Relaxed structures: amorphous Fe58B20Co14W8

A learned potential made each cell by melting and quenching, and DFT then relaxed it at 0 K.

A cell of the glass, with its volume free (20 B, 14 Co, 58 Fe and 8 W atoms), relaxed in r2SCAN:
100
Lattice="10.2492 0 0 0 10.2492 0 0 0 10.2492" pbc="T T T"
Fe 4.421 6.787 0.059
Fe 10.034 2.282 0.244
Fe 7.63 2.755 0.223
W 6.561 5.034 0.248
W 0.252 6.849 0.288
Fe 5.208 2.704 0.45
B 6.21 8.203 0.444
Fe 8.073 7.272 0.48
Fe 6.105 0.201 0.739
Fe 1.853 1.244 0.819
Co 8.392 0.609 0.954
Fe 2.344 5.559 1.035
W 9.261 4.846 1.539
Fe 4.515 8.671 1.544
B 1.096 9.773 1.501
Fe 4.491 4.696 1.61
B 2.816 9.816 1.571
B 3.358 2.923 1.826
Fe 1.131 3.47 1.849
Fe 4.279 1.043 2.046
Fe 6.144 6.66 1.991
Fe 9.608 8.91 2.109
Fe 1.773 7.95 2.169
Fe 7.161 8.898 2.289
Fe 8.612 2.635 2.534
Fe 0.095 1.096 2.575
Co 6.792 4.2 2.693
Fe 3.636 6.675 2.83
Co 6.654 1.421 2.919
B 8.407 0.224 3.003
Fe 8.759 6.874 3.035
B 5.447 9.796 3.057
Fe 0.797 5.811 3.15
Fe 2.424 1.698 3.294
Fe 2.774 4.38 3.405
B 5.192 5.366 3.544
Co 3.498 9.385 3.536
Fe 4.847 3.077 3.723
B 6.944 6.029 3.758
B 0.386 7.747 3.756
Fe 1.125 9.707 3.851
Fe 5.407 7.601 4.135
Fe 0.371 3.266 4.16
B 7.374 3 4.275
Fe 8.735 4.838 4.357
Fe 9.122 8.986 4.471
Co 4.723 0.846 4.581
Fe 6.865 9.814 4.561
B 0.922 1.325 4.757
Fe 8.964 1.277 4.76
W 2.335 7.742 5.011
Fe 3.757 5.585 5.321
Fe 2.721 2.784 5.386
Fe 1.4 4.967 5.429
Co 2.615 0.326 5.532
W 6.291 4.76 5.452
W 7.556 7.282 5.581
Co 6.416 1.982 5.706
Fe 10.165 6.863 5.651
Co 4.515 8.955 5.855
Co 8.367 3.072 6.164
B 9.906 4.344 6.157
B 6.104 0.117 6.345
B 5.431 6.821 6.288
Co 0.413 10.179 6.299
B 9.407 8.568 6.542
Fe 0.514 2.325 6.579
Fe 8.098 10.19 6.684
Co 4.613 3.278 6.765
B 1.972 6.469 6.795
Co 8.337 5.362 6.916
Fe 4.497 0.893 7.062
B 4.799 5.302 7.145
Fe 6.29 8.6 7.307
W 2.478 4.358 7.611
Fe 3.844 7.17 7.596
Fe 2.84 9.448 7.595
Fe 2.601 1.823 7.737
Fe 0.248 5.723 7.799
Fe 0.915 8.106 7.892
B 9.581 9.523 8.032
Fe 6.659 3.662 8.139
Fe 9.418 3.493 8.205
Fe 6.444 6.309 8.161
Fe 8.747 7.539 8.199
Fe 6.438 1.179 8.508
Fe 8.958 1.197 8.622
B 4.49 2.562 8.661
B 1.042 2.666 8.727
Co 1.072 0.469 8.782
Fe 4.487 4.711 9.113
Co 2.273 6.373 9.072
Fe 4.994 8.868 9.149
Fe 8.592 5.331 9.342
Fe 7.556 9.278 9.348
W 3.827 0.65 9.699
Fe 0.75 4.435 9.789
Fe 2.845 3.184 10.027
Fe 2.388 8.619 10.016
Fe 9.987 9.349 10.08

A cell of the glass, with its volume free (20 B, 14 Co, 58 Fe and 8 W atoms), relaxed in r2SCAN:
100
Lattice="10.2465 0 0 0 10.2465 0 0 0 10.2465" pbc="T T T"
Fe 4.623 3.006 0.234
Fe 3.144 8.863 0.159
Fe 5.382 0.35 0.346
Fe 9.206 3.157 0.319
Fe 3.042 4.916 0.258
Fe 1.514 6.921 0.354
Fe 9.123 0.602 0.61
Co 5.435 8.313 0.786
Fe 7.084 3.946 0.898
B 7.152 7.25 0.886
Fe 5.408 5.831 1.235
Fe 1.886 3.182 1.425
Fe 10.203 4.925 1.597
Co 9.083 7.048 1.583
Fe 7.676 9.222 1.579
Fe 1.665 0.516 1.732
Fe 6.827 1.731 1.672
B 1.898 8.516 1.754
B 7.66 5.684 1.874
Co 10.184 9.077 1.862
Co 3.388 7.008 2.037
B 5.513 3.397 2.08
B 2.042 5.352 2.106
Fe 4.105 1.763 2.238
Fe 3.74 9.595 2.202
Co 10.208 2.087 2.256
Fe 3.836 4.398 2.757
Fe 0.851 6.848 2.862
Fe 5.979 10.11 2.938
Fe 8.418 3.398 3.01
Co 8.431 0.793 3.186
Co 6.413 4.834 3.244
W 6.747 7.43 3.213
B 2.508 0.387 3.543
Co 2.154 2.294 3.636
B 4.879 6.214 3.596
Fe 0.989 4.403 3.821
Co 8.802 5.795 3.775
Fe 9.372 8.32 3.834
B 7.629 9.329 3.918
Fe 0.397 0.268 4
Fe 5.814 2.616 4.005
Co 4.398 8.288 3.963
Fe 1.991 8.644 3.96
Fe 4.3 0.627 4.342
Fe 2.903 6.175 4.329
B 3.068 3.93 4.573
B 7.88 1.93 4.767
Fe 9.958 2.327 4.941
B 6.986 5.879 4.949
B 6.191 9.201 4.942
Co 4.917 4.741 5.213
B 1.66 3.085 5.43
Fe 7.591 3.838 5.388
W 0.459 6.608 5.481
Fe 2.16 0.585 5.611
Fe 8.478 10.222 5.609
Fe 7.979 7.731 5.699
Co 6.21 1.183 5.795
B 8.588 5.677 5.822
Fe 3.806 2.498 5.898
W 5.394 7.303 5.899
Fe 0.334 9.022 6.027
Fe 4.264 9.673 6.218
B 0.134 0.806 6.286
Fe 2.409 4.825 6.254
Fe 2.672 7.782 6.501
W 10.152 4.246 6.618
Fe 8.373 1.973 6.948
Co 6.536 9.441 7.04
Fe 6.865 5.604 7.074
W 5.859 3.329 7.206
Fe 4.326 5.786 7.422
W 1.712 2.247 7.493
Fe 8.937 6.612 7.641
B 8.405 8.695 7.674
Fe 2.15 9.945 7.947
W 4.78 1.162 8.089
Fe 0.453 7.991 8.11
Fe 9.715 0.137 8.152
Co 3.563 3.786 8.236
Fe 1.83 5.988 8.173
B 9.922 2.729 8.342
Fe 8.198 3.955 8.409
Fe 4.458 8.939 8.477
W 6.513 7.481 8.708
B 2.424 7.962 8.751
B 8.703 1.725 9.078
Fe 7.382 10.16 9.124
Fe 5.674 4.776 9.224
Fe 1.003 4.075 9.288
Fe 6.77 2.263 9.45
Fe 4.025 6.768 9.527
Fe 9.937 5.878 9.589
B 2.582 2.878 9.688
Fe 0.776 1.596 9.829
Fe 8.9 8.27 9.799
Fe 7.754 5.751 9.912
Fe 3.096 0.958 10.041
Fe 0.934 9.399 10.024

A cell of the glass, with its volume free (20 B, 14 Co, 58 Fe and 8 W atoms), relaxed in r2SCAN:
100
Lattice="10.2469 0 0 0 10.2469 0 0 0 10.2469" pbc="T T T"
W 7.395 9.642 0.025
B 5.817 3.628 0.119
Fe 8.831 6.877 0.051
Fe 9.965 8.939 0.082
B 5.164 9.048 0.131
B 3.105 1.709 0.152
Fe 6.317 7.283 0.533
Fe 2.067 8.702 0.704
Co 7.114 2.221 0.816
Fe 4.749 5.326 0.8
Co 9.217 0.923 0.953
Fe 2.836 3.743 1.339
W 0.392 4.923 1.396
Fe 2.525 6.329 1.736
Fe 0.88 2.292 1.819
Fe 4.791 2.576 1.778
Co 4.312 7.972 1.811
Fe 3.1 0.515 1.943
Fe 5.67 10.168 1.967
B 7.59 0.665 2.076
Fe 0.015 7.394 2.132
Fe 8.774 3.46 2.18
Fe 6.472 4.333 2.215
Fe 7.872 6.295 2.18
Fe 0.5 10.04 2.237
Fe 8.35 8.941 2.257
B 5.675 6.451 2.463
B 2.104 4.621 3.036
Co 6.784 2.179 3.208
Fe 4.151 5.149 3.165
W 2.105 8.476 3.208
B 4.241 9.376 3.394
Fe 9.163 1.359 3.475
Co 2.987 2.659 3.513
Fe 6.12 8.237 3.502
Fe 4.86 1.148 3.919
Fe 0.527 3.633 3.859
Fe 9.473 5.647 3.87
Co 7.229 0.037 4.072
Co 1.153 1.333 4.077
B 0.151 7.633 4.248
Fe 1.58 6.195 4.253
Fe 6.577 5.828 4.351
Fe 8.254 7.586 4.374
Fe 4.011 7.303 4.465
Fe 5.348 3.577 4.595
Co 9.778 9.501 4.587
Fe 2.882 0.039 4.662
W 8.154 3.523 4.745
W 2.866 4.466 5.347
B 10.021 2.455 5.385
B 8.329 5.675 5.678
Fe 4.929 9.696 5.663
B 1.392 2.821 5.833
B 5.598 7.775 5.831
W 1.636 8.441 5.807
Co 6.315 1.848 5.942
Fe 3.401 1.905 5.901
Fe 8.612 1.135 6.111
Fe 0.024 4.67 6.093
Fe 4.998 5.799 6.138
B 2.9 6.576 6.057
W 7.491 9.154 6.152
Fe 9.7 7.31 6.318
Fe 0.901 0.719 6.362
B 9.749 9.418 6.712
Fe 7.085 4.255 6.802
Fe 7.042 6.838 6.795
B 2.963 10.015 6.909
Fe 4.657 3.537 7.119
Co 3.795 8.002 7.225
Fe 9.958 2.732 7.549
B 3.445 5.482 7.467
Fe 1.454 6.309 7.524
Fe 4.836 0.983 7.597
Fe 1.98 3.86 7.651
Fe 8.688 5.763 7.873
Co 7.017 0.409 7.98
Fe 2.297 1.559 8.087
Fe 5.821 8.445 8.346
Fe 8.507 8.4 8.316
Fe 1.089 8.888 8.262
Fe 9.539 0.507 8.488
B 8.452 3.873 8.454
Fe 6.626 2.785 8.579
B 10.097 7.115 8.558
Fe 5.43 5.513 8.693
B 7.195 6.789 8.914
Co 0.106 4.894 9.093
W 3.418 9.882 9.231
Fe 4.063 3.235 9.389
B 7.957 1.404 9.469
Fe 2.688 5.209 9.56
Fe 3.781 7.348 9.649
Co 1.473 3.057 9.8
Fe 5.285 1.064 10.011
Fe 9.368 2.924 10.053
Fe 7.551 4.812 10.093
Co 1.12 6.878 10.065
Fe 1.167 0.703 10.163

A cell of the glass, with its volume free (20 B, 14 Co, 58 Fe and 8 W atoms), relaxed in r2SCAN:
100
Lattice="10.261 0 0 0 10.261 0 0 0 10.261" pbc="T T T"
Fe 9.333 0.587 0.035
Fe 9.923 3.041 0.326
Fe 7.793 6.611 0.304
B 6.622 0.561 0.669
B 3.092 6.183 0.699
B 1.54 7.233 0.683
Co 6.237 8.576 0.686
B 2.564 0.862 0.944
Fe 1.337 4.984 0.871
B 9.396 5.11 0.868
Fe 4.493 0.215 1.139
Fe 7.511 4.006 1.101
B 5.39 4.103 1.072
B 7.999 9.729 1.126
Co 5.313 6.298 1.235
Fe 9.874 8.437 1.355
Fe 2.234 9.199 1.44
Fe 2.238 2.826 1.578
Fe 8.085 1.767 1.798
Fe 0.58 1.105 1.951
B 7.885 8.194 2.024
Fe 3.545 4.773 2.198
W 5.345 2.239 2.381
Fe 9.901 3.754 2.491
Fe 0.347 6.353 2.495
Fe 2.615 7.037 2.501
Co 4.438 8.51 2.456
Co 6.54 9.927 2.552
W 8.126 5.88 2.67
B 1.582 4.432 2.966
Fe 8.966 10.131 3.01
Fe 5.674 4.707 3.122
Fe 3.006 0.689 3.197
Co 0.987 9.049 3.339
Fe 6.479 7.603 3.512
Fe 7.681 3.487 3.637
Fe 9.173 7.803 3.739
B 0.536 0.647 4.011
Co 1.315 2.637 4.02
Fe 3.521 3.326 4.126
Fe 4.379 6.521 4.105
Fe 6.931 1.224 4.157
Fe 9.318 2.055 4.415
B 4.735 1.482 4.456
Fe 9.932 5.031 4.541
Fe 5.084 9.627 4.46
Fe 3.017 8.515 4.715
Fe 2.174 5.299 4.795
Fe 6.898 5.419 4.943
Co 7.397 9.306 4.952
B 1.687 10.067 4.968
Fe 5.677 3.201 5.163
Fe 0.847 7.387 5.244
Fe 9.743 9.532 5.42
B 7.494 2.471 5.643
Co 3.305 0.805 5.749
W 8.411 7.024 5.891
Co 5.723 7.377 5.89
Co 4.645 5.057 5.964
Fe 0.646 1.224 6.138
Co 0.896 3.531 6.208
Fe 8.614 4.007 6.242
W 5.911 0.906 6.518
Co 8.473 0.995 6.478
Fe 2.877 6.87 6.483
Fe 1.799 9.449 6.965
W 4.472 8.988 7.131
Fe 2.782 4.529 7.304
Fe 6.823 5.544 7.333
W 0.077 5.666 7.26
Fe 7.431 9.066 7.278
Fe 4.518 2.746 7.47
Fe 9.73 8.299 7.491
Fe 2.242 2.022 7.66
B 1.261 7.491 7.682
B 3.988 0.795 7.773
Fe 7.012 3.081 7.809
B 5.093 4.539 7.94
B 9.731 0.091 8.106
Fe 9.659 2.376 8.144
Co 4.44 6.413 8.15
B 8.387 6.823 8.289
B 2.812 8.074 8.295
Fe 7.641 0.863 8.695
Fe 6.244 7.597 8.806
Co 1.215 3.841 8.989
Fe 8.696 4.633 9.055
Fe 2.173 6.298 9.094
Fe 5.511 10.197 9.156
Fe 3.067 9.971 9.265
Fe 8.4 8.77 9.486
W 0.898 8.94 9.467
Fe 6.254 5.082 9.582
Fe 1.215 1.319 9.706
Fe 3.631 1.926 9.728
B 8.096 2.612 9.735
Fe 10.077 6.573 9.69
W 3.766 4.362 9.848
Fe 6.015 2.413 10.054
Fe 3.942 7.965 10.172
